Relaxed structures: Fm-3m BaF2(111) on Fm-3m Li2O(111)

4 cells of BaF2(111) on 7 of Li2O(111), with [01-1] along [2-31]; the film is strained by −1.9% and −1.9% in the plane and +1.7% along its normal. The learned potential PET-MAD placed the film on the substrate, for up to three pairs of terminations. DFT then relaxed up to 6 Å on each side of the interface, with the rest of the substrate held and the rest of the film rigid, and the same atoms of each slab alone.

The interface (24 Ba, 48 F, 98 Li and 49 O atoms), relaxed in r2SCAN+rVV10:
219
Lattice="-1.6139 8.3859 0 -6.4555 -5.5906 0 0 0 53.76" pbc="T T F"
Li -6.454 -3.729 7.457
Li -4.84 -0.934 7.457
Li -1.612 -0.934 7.457
Li -6.454 1.861 7.457
Li -3.226 1.861 7.457
Li -4.84 4.656 7.457
Li -1.612 4.656 7.457
O -4.839 -2.797 8.084
O -6.453 -0.001 8.084
O -3.225 -0.001 8.084
O -8.067 2.794 8.084
O -4.839 2.794 8.084
O -1.611 2.794 8.084
O -3.225 5.589 8.084
Li -6.451 -1.863 8.743
Li -3.223 -1.863 8.743
Li -4.837 0.932 8.743
Li -1.61 0.932 8.743
Li -6.451 3.727 8.743
Li -3.223 3.727 8.743
Li -1.61 6.522 8.743
Li -4.841 -2.798 10.055
Li -6.455 -0.002 10.055
Li -3.227 -0.002 10.055
Li -4.841 2.793 10.055
Li -1.613 2.793 10.055
Li -3.227 5.588 10.055
Li -1.613 8.383 10.055
O -6.451 -1.864 10.712
O -3.223 -1.864 10.712
O -4.837 0.931 10.712
O -1.609 0.931 10.712
O -6.451 3.726 10.712
O -3.223 3.726 10.712
O -1.609 6.522 10.712
Li -6.454 -3.729 11.359
Li -4.84 -0.934 11.359
Li -1.613 -0.934 11.359
Li -6.454 1.862 11.359
Li -3.227 1.862 11.359
Li -4.84 4.657 11.359
Li -1.613 4.657 11.359
Li -6.455 -1.863 12.664
Li -3.228 -1.863 12.664
Li -4.842 0.932 12.664
Li -1.614 0.932 12.664
Li -6.455 3.727 12.664
Li -3.228 3.727 12.664
Li -1.614 6.522 12.664
O -6.455 -3.727 13.323
O -4.842 -0.932 13.323
O -1.614 -0.932 13.323
O -6.455 1.863 13.323
O -3.228 1.863 13.323
O -4.842 4.659 13.323
O -1.614 4.659 13.323
Li -4.842 -2.795 13.982
Li -6.455 0 13.982
Li -3.228 0 13.982
Li 0 0 13.982
Li -4.842 2.795 13.982
Li -1.614 2.795 13.982
Li -3.228 5.591 13.982
Li -6.455 -3.727 15.299
Li -4.842 -0.932 15.299
Li -1.614 -0.932 15.299
Li -6.455 1.863 15.299
Li -3.228 1.863 15.299
Li -4.842 4.659 15.299
Li -1.614 4.659 15.299
O -4.842 -2.795 15.958
O -6.455 0 15.958
O -3.228 0 15.958
O 0 0 15.958
O -4.842 2.795 15.958
O -1.614 2.795 15.958
O -3.228 5.591 15.958
Li -6.455 -1.863 16.617
Li -3.228 -1.863 16.617
Li -4.842 0.932 16.617
Li -1.614 0.932 16.617
Li -6.455 3.727 16.617
Li -3.228 3.727 16.617
Li -1.614 6.522 16.617
Li -4.842 -2.795 17.935
Li -6.455 0 17.935
Li -3.228 0 17.935
Li 0 0 17.935
Li -4.842 2.795 17.935
Li -1.614 2.795 17.935
Li -3.228 5.591 17.935
O -6.455 -1.863 18.594
O -3.228 -1.863 18.594
O -4.842 0.932 18.594
O -1.614 0.932 18.594
O -6.455 3.727 18.594
O -3.228 3.727 18.594
O -1.614 6.522 18.594
Li -6.455 -3.727 19.253
Li -4.842 -0.932 19.253
Li -1.614 -0.932 19.253
Li -6.455 1.863 19.253
Li -3.228 1.863 19.253
Li -4.842 4.659 19.253
Li -1.614 4.659 19.253
Li -6.449 -1.866 20.563
Li -3.222 -1.862 20.568
Li -4.842 0.931 20.574
Li -1.616 0.939 20.563
Li -6.463 3.721 20.563
Li -3.233 3.732 20.568
Li -1.617 6.516 20.568
O -6.457 -3.727 21.244
O -4.832 -0.946 21.214
O -1.607 -0.936 21.23
O -6.474 1.86 21.213
O -3.221 1.879 21.213
O -4.843 4.668 21.23
O -1.622 4.654 21.23
Li -4.828 -2.816 21.876
Li -6.459 -0.033 21.877
Li -3.199 0.014 21.877
Li -0.027 -0.004 21.877
Li -4.87 2.813 21.875
Li -1.605 2.819 21.876
Li -3.229 5.591 21.901
Li -6.458 -3.727 23.214
Li -4.791 -0.988 23.166
Li -6.531 1.844 23.163
Li -3.206 1.936 23.164
Li -4.834 4.706 23.249
Li -1.581 -0.965 23.254
Li -1.664 4.643 23.253
O -6.407 -0.048 23.8
O -3.211 0.065 23.8
O -4.91 2.776 23.793
O -4.817 -2.804 23.911
O -1.625 2.823 23.911
O -1.635 8.363 23.908
O -3.232 5.589 23.955
Li -4.841 0.933 24.181
Li -6.411 -1.883 24.441
Li -1.619 0.985 24.444
Li -6.498 3.692 24.434
Li -3.195 -1.702 24.641
Li -3.399 3.676 24.638
Li -1.493 6.404 24.64
F -3.257 -1.051 26.514
F -7.376 0.509 26.514
F -3.966 3.299 26.512
F -6.485 -3.743 26.612
Ba -4.868 0.918 27.308
Ba -4.062 -3.306 27.394
Ba -0.861 -0.467 27.398
Ba -1.613 3.73 27.395
F -5.646 -1.375 28.306
F -2.494 1.39 28.308
F -6.465 2.738 28.308
F -3.256 5.575 28.364
F -4.074 -3.284 30.043
F -0.837 -0.469 30.044
F -4.87 0.917 29.998
F -1.63 3.707 30.043
Ba -5.672 -1.408 30.981
Ba -2.457 1.385 30.981
Ba -6.482 2.773 30.981
Ba -3.257 5.575 30.991
F -6.484 -3.742 31.922
F -3.256 -0.947 31.922
F -7.291 0.451 31.922
F -4.063 3.246 31.922
F -5.678 -1.412 33.674
F -2.45 1.383 33.674
F -6.485 2.781 33.674
F -3.257 5.576 33.674
Ba -6.484 -3.742 34.605
Ba -3.256 -0.947 34.605
Ba -7.291 0.451 34.605
Ba -4.063 3.246 34.605
F -4.064 -3.277 35.536
F -0.836 -0.481 35.536
F -4.87 0.916 35.536
F -1.643 3.712 35.536
F -6.485 -3.742 37.289
F -3.257 -0.946 37.289
F -7.292 0.451 37.289
F -4.064 3.247 37.289
Ba -4.063 -3.276 38.22
Ba -0.836 -0.481 38.22
Ba -4.87 0.917 38.22
Ba -1.643 3.712 38.22
F -5.677 -1.413 39.151
F -2.45 1.382 39.151
F -6.484 2.78 39.151
F -3.256 5.575 39.151
F -4.064 -3.276 40.903
F -0.836 -0.481 40.903
F -4.871 0.917 40.903
F -1.643 3.712 40.903
Ba -5.678 -1.415 41.846
Ba -2.45 1.38 41.846
Ba -6.485 2.778 41.846
Ba -3.257 5.573 41.846
F -6.485 -3.741 42.793
F -3.257 -0.945 42.793
F -7.292 0.452 42.793
F -4.064 3.247 42.793
F -5.676 -1.414 44.507
F -2.448 1.381 44.507
F -6.483 2.779 44.507
F -3.255 5.574 44.507
Ba -6.482 -3.745 45.456
Ba -3.254 -0.949 45.456
Ba -7.289 0.448 45.456
Ba -4.061 3.244 45.456
F -4.063 -3.276 46.333
F -0.835 -0.481 46.333
F -4.87 0.917 46.333
F -1.642 3.712 46.333

The strained slab of Fm-3m BaF2(111) alone (24 Ba and 48 F atoms), relaxed in r2SCAN+rVV10:
72
Lattice="-1.6139 8.3859 0 -6.4555 -5.5906 0 0 0 33.6" pbc="T T F"
F -6.493 -3.747 6.881
F -3.265 -0.953 6.882
F -7.302 0.447 6.88
F -4.073 3.241 6.881
Ba -4.073 -3.284 7.759
Ba -0.847 -0.489 7.755
Ba -4.881 0.909 7.756
Ba -1.653 3.705 7.758
F -5.687 -1.419 8.706
F -2.459 1.375 8.707
F -6.495 2.772 8.706
F -3.268 5.569 8.707
F -4.073 -3.28 10.418
F -0.845 -0.486 10.418
F -4.878 0.911 10.419
F -1.651 3.709 10.419
Ba -5.687 -1.419 11.366
Ba -2.459 1.375 11.367
Ba -6.494 2.772 11.366
Ba -3.267 5.568 11.367
F -6.493 -3.748 12.308
F -3.266 -0.953 12.308
F -7.3 0.445 12.308
F -4.073 3.24 12.308
F -5.687 -1.418 14.061
F -2.459 1.377 14.061
F -6.494 2.775 14.061
F -3.266 5.57 14.061
Ba -6.493 -3.748 14.992
Ba -3.266 -0.952 14.992
Ba -7.3 0.445 14.992
Ba -4.072 3.241 14.992
F -4.073 -3.282 15.923
F -0.845 -0.487 15.923
F -4.879 0.911 15.923
F -1.652 3.706 15.923
F -6.494 -3.747 17.675
F -3.266 -0.952 17.675
F -7.301 0.446 17.675
F -4.073 3.241 17.675
Ba -4.072 -3.282 18.607
Ba -0.845 -0.486 18.607
Ba -4.879 0.911 18.607
Ba -1.652 3.707 18.607
F -5.686 -1.419 19.537
F -2.459 1.377 19.537
F -6.493 2.774 19.537
F -3.266 5.57 19.537
F -4.073 -3.282 21.29
F -0.845 -0.486 21.29
F -4.88 0.911 21.29
F -1.652 3.707 21.29
Ba -5.687 -1.421 22.232
Ba -2.459 1.375 22.232
Ba -6.494 2.772 22.232
Ba -3.266 5.567 22.232
F -6.494 -3.746 23.179
F -3.266 -0.951 23.179
F -7.301 0.446 23.179
F -4.073 3.242 23.179
F -5.685 -1.42 24.894
F -2.457 1.375 24.894
F -6.492 2.773 24.894
F -3.264 5.568 24.894
Ba -6.491 -3.75 25.843
Ba -3.263 -0.955 25.843
Ba -7.298 0.443 25.843
Ba -4.07 3.238 25.843
F -4.072 -3.282 26.72
F -0.845 -0.486 26.72
F -4.879 0.911 26.72
F -1.651 3.707 26.72
